Relaxed structures from a DFT study of Zr substituting for Al at the Σ9 (221)[1-10] symmetric tilt grain boundary in CsCl-type NiAl; one Zr atom per 0.25 nm² of boundary, pulled along its normal at 0 K with the lateral lattice held, 56-site bicrystal 4.0 Å across at its narrowest with boundaries 14 Å apart

They can include metastable forms, forms that only their symmetry keeps from distorting, and reference structures, such as a clean host or a free molecule. Many lattices were held, and may come from another functional. Learned potentials proposed many of the starting structures, and made any amorphous part.

A periodic cell (26 Al, 28 Ni and 2 Zr atoms), relaxed in r2SCAN with the lattice held, which leaves a compressive stress of 4.1 GPa along z:
56
Lattice="4.0475 0 0 2.0238 6.0713 0 0 0 27.7123" pbc="T T T"
Al 4.038 4.218 0.291
Ni 2.015 0.403 1.191
Ni 4.039 2.039 1.227
Al 2.015 5.814 2.311
Zr 2.016 2.83 2.684
Ni 4.039 4.401 2.694
Ni 4.039 1.6 3.801
Al 2.015 0.243 4.098
Ni 2.016 4.947 4.562
Al 4.04 3.632 5.021
Ni 2.017 2.258 5.473
Al 4.041 0.9 6.041
Ni 4.042 5.632 6.471
Al 2.018 4.274 6.916
Ni 4.043 2.946 7.402
Al 2.018 1.598 7.862
Ni 4.042 0.215 8.387
Al 4.042 4.949 8.805
Ni 2.019 3.628 9.298
Al 4.044 2.219 9.767
Ni 2.02 0.877 10.146
Al 2.021 5.67 10.859
Ni 4.045 4.204 11.076
Al 2.022 2.901 11.63
Ni 4.046 1.792 12.247
Ni 2.022 0.202 12.435
Al 4.046 3.872 13.501
Al 2.023 5.848 13.577
Al 2.024 1.856 14.147
Ni 4.047 5.671 15.047
Ni 2.023 4.035 15.083
Al 4.046 0.261 16.167
Zr 4.046 3.245 16.54
Ni 2.023 1.673 16.55
Ni 2.023 4.474 17.658
Al 4.046 5.832 17.954
Ni 4.046 1.128 18.419
Al 2.022 2.443 18.877
Ni 4.045 3.817 19.33
Al 2.02 5.175 19.897
Ni 2.02 0.443 20.328
Al 4.044 1.8 20.772
Ni 2.019 3.129 21.259
Al 4.044 4.477 21.718
Ni 2.02 5.86 22.244
Al 2.019 1.126 22.661
Ni 4.042 2.447 23.155
Al 2.018 3.856 23.623
Ni 4.042 5.197 24.002
Al 4.04 0.405 24.715
Ni 2.017 1.87 24.933
Al 4.04 3.174 25.486
Ni 2.015 4.283 26.104
Ni 4.039 5.873 26.291
Al 4.039 0.226 27.434
Al 2.016 2.202 27.357

A periodic cell (26 Al, 28 Ni and 2 Zr atoms), relaxed in r2SCAN with the lattice held, which leaves a tensile stress of 3.6 GPa along z:
56
Lattice="4.0475 0 0 2.0238 6.0713 0 0 0 28.5436" pbc="T T T"
Al 4.042 4.144 0.287
Ni 2.019 0.323 1.184
Ni 4.043 1.976 1.278
Al 2.02 5.797 2.407
Zr 2.02 2.75 2.768
Ni 4.044 4.356 2.778
Ni 4.043 1.548 3.962
Al 2.019 0.182 4.264
Ni 2.02 4.899 4.702
Al 4.044 3.591 5.178
Ni 2.02 2.212 5.653
Al 4.044 0.858 6.239
Ni 4.044 5.591 6.679
Al 2.02 4.239 7.123
Ni 4.044 2.914 7.616
Al 2.019 1.569 8.101
Ni 4.042 0.192 8.64
Al 4.043 4.916 9.055
Ni 2.018 3.613 9.573
Al 4.043 2.208 10.051
Ni 2.019 0.836 10.42
Al 2.019 5.686 11.212
Ni 4.043 4.224 11.388
Al 2.019 2.874 11.918
Ni 4.043 1.849 12.635
Ni 2.019 0.246 12.792
Al 4.041 3.938 13.888
Al 2.019 5.934 14.014
Al 2.019 1.928 14.557
Ni 2.018 4.096 15.547
Ni 4.042 5.749 15.454
Al 4.041 0.275 16.676
Ni 2.017 1.715 17.047
Zr 4.041 3.322 17.037
Ni 2.018 4.523 18.231
Al 4.041 5.889 18.533
Ni 4.041 1.172 18.971
Al 2.017 2.481 19.447
Ni 4.041 3.859 19.922
Al 2.017 5.213 20.508
Ni 2.017 0.481 20.948
Al 4.041 1.832 21.392
Ni 2.017 3.158 21.885
Al 4.042 4.503 22.371
Ni 2.018 5.879 22.91
Al 2.018 1.156 23.326
Ni 4.042 2.459 23.843
Al 2.018 3.864 24.322
Ni 4.042 5.236 24.691
Al 4.042 0.386 25.483
Ni 2.019 1.848 25.66
Al 4.042 3.197 26.19
Ni 2.018 4.223 26.906
Ni 4.043 5.826 27.065
Al 2.02 2.134 28.161
Al 4.043 0.138 28.287

A periodic cell (26 Al, 28 Ni and 2 Zr atoms), relaxed in r2SCAN with the lattice held, which leaves a tensile stress of 9.8 GPa along z:
56
Lattice="4.0475 0 0 2.0238 6.0713 0 0 0 29.375" pbc="T T T"
Al 4.044 4.097 0.273
Ni 2.021 0.272 1.175
Ni 4.045 1.943 1.313
Al 2.022 5.803 2.495
Zr 2.022 2.691 2.849
Ni 4.046 4.34 2.865
Ni 4.046 1.517 4.119
Al 2.022 0.148 4.436
Ni 2.022 4.87 4.833
Al 4.046 3.567 5.336
Ni 2.022 2.188 5.835
Al 4.046 0.834 6.432
Ni 4.045 5.566 6.886
Al 2.022 4.22 7.328
Ni 4.045 2.894 7.824
Al 2.021 1.551 8.336
Ni 4.044 0.18 8.887
Al 4.045 4.893 9.303
Ni 2.021 3.6 9.844
Al 4.045 2.2 10.327
Ni 2.021 0.806 10.693
Al 2.021 5.705 11.561
Ni 4.045 4.238 11.694
Al 2.021 2.849 12.208
Ni 4.045 1.902 13.031
Ni 2.021 0.279 13.146
Al 4.043 3.991 14.277
Al 2.021 6.001 14.442
Al 2.022 1.985 14.96
Ni 4.045 5.809 15.863
Ni 2.02 4.138 16
Al 4.044 0.279 17.182
Zr 4.044 3.391 17.537
Ni 2.02 1.742 17.552
Ni 2.02 4.565 18.806
Al 4.044 5.934 19.123
Ni 4.044 1.213 19.52
Al 2.02 2.516 20.023
Ni 4.044 3.894 20.522
Al 2.02 5.248 21.119
Ni 2.02 0.515 21.573
Al 4.044 1.862 22.015
Ni 2.02 3.187 22.512
Al 4.044 4.53 23.024
Ni 2.021 5.902 23.574
Al 2.021 1.189 23.991
Ni 4.044 2.482 24.532
Al 2.021 3.881 25.014
Ni 4.045 5.275 25.38
Al 4.044 0.376 26.249
Ni 2.021 1.843 26.382
Al 4.044 3.232 26.895
Ni 2.02 4.18 27.718
Ni 4.045 5.802 27.833
Al 2.022 2.09 28.965
Al 4.045 0.081 29.13

A periodic cell (26 Al, 28 Ni and 2 Zr atoms), relaxed in r2SCAN with the lattice held, which leaves a tensile stress of 14.4 GPa along z:
56
Lattice="4.0475 0 0 2.0238 6.0713 0 0 0 30.2064" pbc="T T T"
Al 4.046 4.064 0.246
Ni 2.024 0.235 1.17
Ni 4.048 1.924 1.331
Al 2.024 5.818 2.581
Zr 2.025 2.632 2.926
Ni 4.05 4.332 2.967
Ni 4.049 1.492 4.281
Al 2.025 0.121 4.618
Ni 2.026 4.835 4.952
Al 4.049 3.545 5.506
Ni 2.026 2.166 6.027
Al 4.05 0.806 6.624
Ni 4.05 5.543 7.103
Al 2.027 4.196 7.538
Ni 4.051 2.87 8.032
Al 2.027 1.528 8.576
Ni 4.05 0.156 9.124
Al 4.051 4.86 9.553
Ni 2.027 3.571 10.124
Al 4.05 2.178 10.594
Ni 2.026 0.765 10.967
Al 2.026 5.709 11.91
Ni 4.049 4.231 11.996
Al 2.025 2.809 12.501
Ni 4.049 1.931 13.427
Ni 2.024 0.285 13.499
Al 4.046 4.021 14.667
Al 2.023 6.04 14.862
Al 2.025 2.019 15.349
Ni 4.047 5.849 16.273
Ni 2.022 4.159 16.434
Al 4.046 0.267 17.683
Zr 4.045 3.452 18.031
Ni 2.02 1.753 18.069
Ni 2.021 4.593 19.383
Al 4.045 5.963 19.721
Ni 4.045 1.248 20.054
Al 2.021 2.539 20.609
Ni 4.045 3.918 21.129
Al 2.021 5.277 21.727
Ni 2.02 0.541 22.207
Al 4.044 1.887 22.641
Ni 2.021 3.213 23.134
Al 4.044 4.554 23.679
Ni 2.021 5.926 24.227
Al 2.021 1.223 24.656
Ni 4.045 2.511 25.228
Al 2.022 3.904 25.697
Ni 4.046 5.316 26.07
Al 4.046 0.373 27.013
Ni 2.022 1.85 27.099
Al 4.046 3.274 27.605
Ni 2.022 4.152 28.53
Ni 4.047 5.797 28.602
Al 2.025 2.062 29.771
Al 4.047 0.043 29.966

A periodic cell (26 Al, 28 Ni and 2 Zr atoms), relaxed in r2SCAN with the lattice held, which leaves a tensile stress of 17.7 GPa along z:
56
Lattice="4.0475 0 0 2.0238 6.0713 0 0 0 31.0378" pbc="T T T"
Al 4.053 4.03 0.195
Ni 2.03 0.197 1.168
Ni 4.054 1.903 1.328
Al 2.031 5.838 2.665
Zr 2.031 2.57 2.991
Ni 4.056 4.325 3.096
Ni 4.055 1.483 4.443
Al 2.03 0.108 4.81
Ni 2.03 4.797 5.031
Al 4.054 3.538 5.694
Ni 2.03 2.153 6.225
Al 4.053 0.788 6.815
Ni 4.053 5.539 7.341
Al 2.029 4.187 7.752
Ni 4.053 2.859 8.231
Al 2.029 1.524 8.82
Ni 4.052 0.147 9.353
Al 4.052 4.841 9.803
Ni 2.028 3.559 10.414
Al 4.051 2.168 10.852
Ni 2.027 0.741 11.244
Ni 4.05 4.234 12.291
Al 2.027 5.725 12.261
Al 2.026 2.78 12.798
Ni 4.05 1.964 13.822
Ni 2.025 0.294 13.853
Al 4.049 4.052 15.057
Al 0.002 0.005 15.274
Al 2.027 2.051 15.716
Ni 4.049 5.883 16.687
Ni 2.025 4.177 16.848
Al 4.049 0.243 18.185
Zr 4.049 3.511 18.511
Ni 2.023 1.757 18.616
Ni 2.024 4.598 19.963
Al 4.048 5.973 20.329
Ni 4.049 1.283 20.552
Al 2.025 2.543 21.213
Ni 4.049 3.928 21.744
Al 2.025 5.293 22.334
Ni 2.025 0.542 22.859
Al 4.049 1.894 23.272
Ni 2.026 3.221 23.751
Al 4.05 4.557 24.339
Ni 2.027 5.933 24.873
Al 2.027 1.24 25.322
Ni 4.051 2.522 25.933
Al 2.028 3.912 26.37
Ni 4.052 5.339 26.763
Al 4.053 0.356 27.779
Ni 2.029 1.847 27.81
Al 4.053 3.301 28.317
Ni 2.03 4.117 29.34
Ni 4.055 5.787 29.371
Al 2.031 2.029 30.575
Al 0.007 0.004 30.792

A periodic cell (26 Al, 28 Ni and 2 Zr atoms), relaxed in r2SCAN with the lattice held, which leaves a tensile stress of 19.6 GPa along z:
56
Lattice="4.0475 0 0 2.0238 6.0713 0 0 0 31.8691" pbc="T T T"
Al 4.052 3.979 0.097
Ni 2.028 0.148 1.165
Ni 4.052 1.868 1.291
Al 2.028 5.859 2.748
Zr 2.029 2.497 3.03
Ni 4.053 4.306 3.263
Ni 4.053 1.505 4.606
Al 2.028 0.112 5.011
Ni 2.028 4.758 5.069
Al 4.052 3.555 5.908
Ni 2.027 2.151 6.45
Al 4.051 0.783 7.009
Ni 4.052 5.561 7.612
Al 2.028 4.195 7.986
Ni 4.051 2.865 8.424
Al 2.028 1.545 9.076
Ni 4.051 0.157 9.577
Al 4.051 4.838 10.061
Ni 2.028 3.57 10.722
Al 4.051 2.173 11.108
Ni 2.026 0.735 11.52
Ni 4.05 4.249 12.58
Al 2.026 5.751 12.61
Al 2.025 2.769 13.096
Ni 2.024 0.31 14.198
Ni 4.048 1.999 14.198
Al 4.048 4.09 15.437
Al 4.048 0.048 15.667
Al 2.025 2.094 16.032
Ni 4.048 5.924 17.097
Ni 2.024 4.205 17.223
Al 4.048 0.216 18.678
Zr 4.047 3.585 18.969
Ni 2.022 1.772 19.189
Ni 2.023 4.58 20.545
Al 4.047 5.973 20.947
Ni 4.047 1.334 20.985
Al 2.024 2.526 21.843
Ni 4.049 3.931 22.385
Al 2.025 5.298 22.947
Ni 2.025 0.518 23.554
Al 4.049 1.885 23.922
Ni 2.025 3.214 24.359
Al 4.049 4.533 25.014
Ni 2.026 5.922 25.513
Al 2.026 1.242 25.999
Ni 4.049 2.509 26.661
Al 2.027 3.905 27.045
Ni 4.051 5.344 27.457
Al 4.051 0.326 28.548
Ni 2.027 1.829 28.517
Al 4.052 3.309 29.032
Ni 2.028 4.075 30.137
Ni 4.052 5.765 30.135
Al 2.029 1.985 31.376
Al 2.029 6.026 31.605

A periodic cell (26 Al, 28 Ni and 2 Zr atoms), relaxed in r2SCAN with the lattice held, which leaves a tensile stress of 20.8 GPa along z:
56
Lattice="4.0475 0 0 2.0238 6.0713 0 0 0 32.7005" pbc="T T T"
Ni 4.054 1.481 1.153
Ni 4.055 5.786 1.202
Zr 2.03 2.645 2.731
Al 2.028 5.877 3.014
Ni 4.051 4.412 3.744
Ni 4.051 1.875 4.638
Al 2.027 0.502 5.151
Ni 2.027 5.22 5.651
Al 4.05 3.84 6.171
Ni 2.026 2.489 6.764
Al 4.05 1.141 7.218
Ni 4.05 5.873 7.704
Al 2.026 4.542 8.264
Ni 4.05 3.174 8.696
Al 2.027 1.853 9.312
Ni 4.051 0.495 9.851
Al 4.051 5.188 10.286
Ni 2.028 3.915 10.953
Al 4.051 2.525 11.361
Ni 2.028 1.083 11.785
Ni 4.052 4.627 12.825
Al 4.052 0.062 12.93
Al 2.028 3.135 13.349
Ni 2.028 0.689 14.515
Ni 4.052 2.401 14.507
Al 4.052 4.504 15.815
Al 4.051 0.493 16.059
Al 2.028 2.503 16.254
Ni 2.028 4.589 17.503
Ni 2.027 0.285 17.552
Zr 4.052 3.426 19.081
Al 4.055 0.194 19.364
Ni 2.032 1.659 20.095
Ni 2.032 4.196 20.989
Al 4.056 5.569 21.501
Ni 4.055 0.85 22.001
Al 2.032 2.23 22.521
Ni 4.057 3.581 23.116
Al 2.033 4.929 23.569
Ni 2.033 0.196 24.054
Al 4.056 1.527 24.616
Ni 2.033 2.895 25.046
Al 4.055 4.216 25.663
Ni 2.031 5.575 26.203
Al 2.031 0.881 26.637
Ni 4.054 2.154 27.306
Al 2.031 3.544 27.712
Ni 4.055 4.986 28.136
Ni 2.031 1.442 29.176
Al 2.031 6.008 29.28
Al 4.055 2.935 29.7
Ni 2.031 3.669 30.858
Ni 4.055 5.381 30.866
Al 2.031 1.566 32.165
Al 2.031 5.578 32.409
Al 4.054 3.568 32.605
